Relaxed surfaces of Bi10Mo3O24 (C2)

Miller indices refer to the conventional cell with roughly a = 23.7 Å, b = 5.6 Å, c = 8.7 Å, beta = 95.6°. A slab's termination, or an adsorbate's site, needn't be the most stable one. Unless it was free, the lattice is the bulk crystal's, which may come from another functional.

A (31-1) slab (30 Bi, 9 Mo and 72 O atoms), relaxed in r2SCAN with the first 40 atoms held:
111
Lattice="10.4029 0 0 4.7641 13.4561 0 0 0 26.7857" pbc="T T F"
O 7.689 12.195 11.165
Bi 8.94 2.828 11.455
O 1.952 5.179 11.518
O 11.072 2.178 11.595
O 12.02 9.596 11.683
O 8.776 5.057 11.795
Bi 6.545 6.034 11.777
O 5.552 0.502 11.88
Bi 4.284 9.19 12.058
O 6.445 3.324 12.354
O 6.183 8.156 12.398
O 3.454 2.504 12.472
Bi 12.486 12.437 12.479
Mo 5.186 2.092 12.601
O 10.04 7.58 12.682
O 14.438 11.515 12.681
O 8.531 0.87 12.783
O 9.594 10.309 12.754
Mo 2.657 5.737 13.038
Mo 10.896 9.111 12.98
O 4.406 5.521 13.144
O 12.753 7.471 13.259
Bi 8.244 12.308 13.259
O 6.362 13.425 13.47
O 9.435 3.137 13.618
Bi 1.263 2.11 13.701
O 7.28 6.165 13.82
O 6.843 10.857 13.756
Bi 9.273 5.364 14.16
O 5.373 1.719 14.335
O 1.844 4.831 14.331
O 4.811 9.426 14.447
Bi 6.881 8.568 14.479
O 11.526 9.515 14.599
Bi 5.025 11.767 14.573
O 12.596 12.632 14.666
Bi 8.221 1.536 14.846
O 10.25 1.018 15.33
Bi 5.862 5.108 15.62
O 9.277 7.458 15.683
O 5.659 3.309 6.982
Bi 1.722 0.536 7.384
O 8.477 13.42 7.465
Bi 9.706 3.49 7.718
O 13.314 11.72 7.709
O 9.411 1.06 7.821
O 1.368 2.75 7.813
O 4.832 7.572 7.97
Bi 7.304 6.939 8.114
O 9.118 5.733 8.249
Bi 5.253 10.198 8.234
O 6.572 0.226 8.281
O 7.221 9.364 8.448
Mo 13.043 13.274 8.458
Mo 6.021 3.504 8.628
O 5.854 12.199 8.605
O 3.164 5.203 8.676
O 7.723 2.994 8.893
O 12.552 7.865 8.911
O 6.058 5.295 9.012
Mo 3.603 6.843 9.049
Bi 11.499 9.906 9.438
Bi 9.271 13.358 9.375
O 2.1 0.887 9.529
O 9.724 11.16 9.503
O 4.91 2.59 9.675
O 10.325 3.867 9.69
O 9.963 8.582 9.681
Bi 2.028 3.098 9.945
Bi 9.947 6.206 10.241
O 7.822 7.184 10.166
O 13.341 13.047 10.197
Bi 8.187 9.696 10.34
O 5.089 10.262 10.303
O 4.198 7.054 10.711
Bi 5.709 12.863 10.74
O 8.028 4.446 15.862
O 8.968 12.044 15.897
O 2.437 2.705 15.968
O 5.823 7.329 15.994
Bi 3.328 8.332 16.083
Bi 11.469 11.59 16.311
O 3.43 5.628 16.363
O 13.485 10.497 16.587
Mo 2.231 4.333 16.736
O 10.903 4.757 16.719
O 6.43 12.46 16.725
O 6.637 0.52 16.814
Bi 4.583 1.278 16.773
O 6.92 9.719 16.838
O 5.168 3.3 16.895
Mo 7.792 11.325 17.087
Mo 9.973 8.125 17.169
O 9.59 9.867 17.228
O 11.74 7.954 17.274
Bi 0.486 1.033 17.363
O 9.06 2.216 17.627
O 6.295 5.506 17.816
Bi 8.682 4.373 17.896
Bi 6.242 7.774 18.035
O 4.273 8.461 17.999
O 14.299 13.064 18.038
O 2.564 3.927 18.401
O 9.14 7.289 18.459
O 11.97 11.781 18.481
Bi 13.893 11.053 18.575
O 8.156 11.706 18.703
Bi 7.414 0.967 18.765
O 5.127 1.548 18.848
Bi 5.195 3.783 18.968
O 7.228 3.228 19.109

A (100) slab (10 Bi, 3 Mo and 24 O atoms), relaxed in r2SCAN:
37
Lattice="5.6584 0 0 0 8.7294 0 0 0 25.8964" pbc="T T F"
O 3.394 3.547 7.686
Bi 2.847 8.038 7.725
Bi 5.14 2.66 8.302
O 0.504 4.501 8.375
O 3.307 0.896 8.793
O 1.052 7.664 8.772
O 4.084 6.817 8.921
Bi 2.399 4.562 9.244
Mo 5.523 7.13 10.073
O 4.489 2.802 10.361
O 1.665 2.956 10.523
O 0.866 5.955 10.882
O 5.392 8.58 11.014
Bi 3.003 1.343 11.117
O 4.058 6.221 11.498
Bi 0.161 3.517 12.07
O 1.33 1.929 12.948
O 4.245 1.929 12.948
Mo 3.028 6.293 12.948
O 2.158 7.822 12.853
O 2.158 4.764 13.043
Bi 0.161 0.34 13.826
O 4.058 6.366 14.398
Bi 3.003 2.514 14.779
O 5.392 4.007 14.882
O 0.866 6.631 15.015
O 1.665 0.901 15.373
O 4.489 1.055 15.535
Mo 5.523 5.457 15.823
Bi 2.399 8.024 16.652
O 4.084 5.77 16.976
O 3.307 2.961 17.104
O 1.052 4.923 17.124
O 0.504 8.086 17.522
Bi 5.14 1.197 17.595
O 3.394 0.31 18.21
Bi 2.847 4.549 18.171

A (31-2) slab (40 Bi, 12 Mo and 96 O atoms), relaxed in r2SCAN with the first 66 atoms held:
148
Lattice="14.2746 0 0 -6.8364 12.5513 0 0 0 28.9674" pbc="T T F"
O 2.202 1.586 11.856
O -0.96 2.265 11.902
O 5.948 6.058 11.914
O 2.267 5.239 12.531
O -0.691 5.72 12.587
O -3.648 7.195 12.609
O 5.211 2.664 12.661
O 9.499 3.649 12.696
O 4.689 9.246 12.756
O 1.18 7.737 12.874
O -2.634 11.199 12.854
O 4.93 12.191 12.918
O 1.635 12.26 12.944
O -0.195 10.376 13.027
Bi 1.855 10.087 13.188
Bi 9.896 1.31 13.338
Bi 7.22 3.829 13.262
Mo 0.89 6.039 13.336
Bi -0.72 12.479 13.346
Bi 10.995 5.222 13.447
Bi -2.178 9.08 13.42
Mo 5.522 10.621 13.528
Mo -0.58 2.321 13.625
Bi 3.304 2.991 13.665
Bi 8.495 7.962 13.721
Bi -4.679 11.822 13.695
Bi 4.514 6.744 13.799
O 7.25 10.352 13.85
O 0.545 3.652 13.965
O 0.182 0.853 14.244
O 7.788 2.025 14.285
O -4.224 9.503 14.282
O 3.438 0.949 14.443
O 9.117 5.938 14.434
O 12.162 2.623 14.469
O 4.806 4.705 14.478
O 6.35 7.317 14.585
O 1.081 6.077 15.11
O -2.082 6.756 15.156
O 4.826 10.549 15.169
O 1.145 9.73 15.786
O -1.813 10.211 15.842
O 4.089 7.155 15.916
O -4.769 11.686 15.863
O 10.404 1.185 16.01
O 8.377 8.14 15.951
O 3.081 3.139 16.108
O 0.058 12.228 16.128
O 10.645 4.13 16.173
O 7.35 4.2 16.198
O 5.519 2.316 16.282
Bi 7.57 2.026 16.443
Bi 6.098 8.32 16.516
Bi 4.995 4.418 16.601
Bi 8.775 5.801 16.592
Mo -0.231 10.53 16.59
Bi 3.537 1.02 16.674
Bi -4.401 9.713 16.702
Mo 11.237 2.561 16.782
Bi 1.036 3.762 16.949
Mo -1.701 6.812 16.879
Bi 2.183 7.482 16.92
Bi 7.373 12.453 16.975
O 12.965 2.292 17.105
Bi 3.393 11.235 17.053
O -0.576 8.143 17.219
Bi 0.099 10.156 7.335
O 0.166 8.196 7.907
O 1.916 10.63 8.167
O 7.874 10.261 8.721
O -0.775 10.817 9.101
O 5.893 5.066 9.295
O 3.476 0.643 9.386
O 0.462 1.33 9.416
O 11.792 2.893 9.44
O 4.02 11.825 9.559
O 2.512 3.214 9.672
O -1.517 6.548 9.722
O 1.087 5.867 9.775
O 6.346 7.892 9.769
Bi 1.959 11.897 9.83
Bi 0.207 7.827 9.945
Mo 2.07 1.551 10.072
Bi 12.226 0.903 10.22
Bi -1.106 4.492 10.289
Bi 3.033 5.549 10.318
Mo 6.694 6.248 10.302
Bi 4.353 9.419 10.295
O 3.221 7.615 10.43
Mo 8.015 10.33 10.416
Bi -2.432 11.205 10.385
Bi 9.703 3.482 10.467
O 8.438 5.885 10.46
Bi -3.541 7.368 10.491
Bi 5.572 2.274 10.603
O -5.235 11.721 10.817
O 11.221 4.948 11.14
O 8.941 8.929 11.054
O 2.341 10.193 11.075
O 5.821 0.219 11.201
O 10.316 1.502 11.189
O -2.232 8.979 11.15
O 6.38 10.558 11.203
O 7.46 2.792 11.292
O 6.609 6.481 17.515
O 1.453 1.497 17.598
O -0.956 5.346 17.586
O 2.361 5.428 17.69
O -3.225 7.147 17.655
O 3.799 9.208 17.79
O 7.946 10.473 17.756
O 5.183 11.997 17.762
O -3.076 11.229 18.2
O 10.599 2.492 18.398
O 0.003 10.572 18.395
O 6.894 1.287 18.876
O 3.957 2.018 19.013
O 5.962 4.014 19.008
O 0.865 3.724 19.095
O 2.834 11.646 19.136
O 14.048 0.146 19.223
O 8.94 5.977 19.173
O 1.823 7.595 19.215
O -4.739 8.832 19.163
O 6.316 8.497 19.442
Mo 5.619 2.331 19.614
Bi 6.49 6.257 19.647
O 4.368 6.719 19.608
Bi 11.822 0.172 19.754
Bi 2.376 5.614 19.853
Bi 4.171 8.966 19.885
Bi 7.702 10.159 19.881
Bi 1.142 1.646 19.963
Bi -1.091 4.392 19.992
Mo 9.905 7.242 20.019
Bi -0.226 8.17 19.989
Mo -2.85 11.144 19.97
Bi 0.838 11.675 20.157
O -2.729 6.677 20.367
O 5.496 10.808 20.366
O -1.533 12.258 20.407
O -2.29 9.558 20.478
O 0.234 5.948 20.65
O -4.392 11.622 20.688
O -0.62 2.48 20.835
O 0.849 9.709 20.923
O 5.704 2.41 21.313
O 9.023 7.457 21.478

A (401) slab (30 Bi, 9 Mo and 72 O atoms), relaxed in r2SCAN with the first 43 atoms held:
111
Lattice="5.6584 0 0 2.8292 22.0945 0 0 0 28.4688" pbc="T T F"
O 1.41 0.733 11.71
Bi 2.696 2.48 11.742
O 4.324 1.007 11.851
O 1.51 8.858 11.954
Bi 2.71 7.031 12.065
O 4.276 8.922 12.149
O 1.965 13.394 12.231
Bi 2.829 10.625 12.316
O 5.047 17.592 12.485
Mo 2.925 14.758 12.809
O 5.047 11.925 13.133
Bi 2.829 18.892 13.302
O 7.623 16.123 13.387
O 4.276 20.594 13.47
Bi 5.539 0.392 13.553
O 7.168 20.658 13.664
O 1.495 6.415 13.767
Bi 5.525 4.942 13.876
O 4.239 6.689 13.908
O 3.953 14.257 14.166
O 1.218 2.631 14.334
Bi 5.195 8.577 14.289
O 3.239 9.553 14.425
Mo 5.418 12.349 14.82
O 3.613 3.822 14.955
Bi 5.66 16.611 15.005
O 3.601 1.037 15.067
O 4.066 18.448 15.141
O 6.816 18.448 15.141
O 6.43 13.764 15.215
O 6.442 10.979 15.327
Bi 5.66 20.285 15.277
Mo 2.588 2.453 15.462
O 6.068 5.249 15.857
O 4.047 12.17 15.948
Bi 2.366 6.224 15.993
O 1.124 0.544 16.116
O 1.41 8.112 16.374
Bi 2.696 9.859 16.406
O 4.324 8.386 16.515
O 7.168 16.237 16.618
Bi 2.71 14.41 16.729
O 4.276 16.302 16.812
O 2.664 6.721 7.021
O 4.238 1.669 7.465
Bi 5.692 21.936 7.457
O 4.454 8.902 7.644
O 1.549 1.473 7.77
Bi 2.88 3.227 7.92
Mo 3.226 7.808 8.223
O 4.857 4.565 8.466
Bi 2.686 11.537 8.804
O 1.958 8.945 8.879
O 7.311 21.489 8.919
O 4.164 13.388 8.964
O 4.56 21.047 9.02
O 7.204 13.405 9.236
Bi 2.87 15.051 9.249
Bi 2.919 19.656 9.178
Bi 5.426 1.291 9.394
O 3.948 6.903 9.62
O 4.238 17.44 9.647
O 3.361 2.37 9.771
Mo 5.394 5.071 10.083
Bi 5.754 9.021 10.296
O 6.75 11.093 10.307
O 0.906 3.745 10.414
O 6.426 6.522 10.417
O 3.969 11.102 10.415
O 6.648 18.615 10.411
O 6.545 15.792 10.539
Bi 5.581 12.906 10.682
Mo 5.573 17.273 10.82
O 3.34 20.042 11.123
O 4.178 4.799 11.342
O 3.817 15.219 11.253
Bi 5.301 20.971 11.526
O 7.677 20.76 16.759
Bi 2.9 18.029 17.11
O 2.221 2.802 17.191
Mo 5.624 0.112 17.417
O 4.862 19.675 17.574
O 4.571 1.569 17.702
Bi 5.668 4.092 18.065
O 1.57 5.828 18.148
Bi 5.463 7.819 18.239
O 4.414 5.905 18.433
O 7.202 13.758 18.43
O 4.142 14.155 18.716
O 3.802 22.059 18.823
Bi 5.468 12.417 18.862
O 6.75 9.96 19.058
O 3.66 17.502 19.106
Bi 2.846 1.858 19.204
Bi 5.355 16.066 19.214
Mo 5.636 19.947 19.206
O 6.563 21.478 19.221
O 3.583 8.548 19.328
O 6.753 18.567 19.409
O 4.056 3.588 19.615
O 1.41 3.62 19.69
Bi 2.795 5.326 19.848
O 3.454 11.41 19.927
Mo 2.58 9.863 20.067
Bi 2.455 13.885 20.517
O 4.548 19.865 20.539
O 7.278 15.825 20.602
O 6.165 12.901 20.693
Bi 2.894 17.468 21.037
O 4.375 15.997 21.113
O 2.196 9.457 21.671
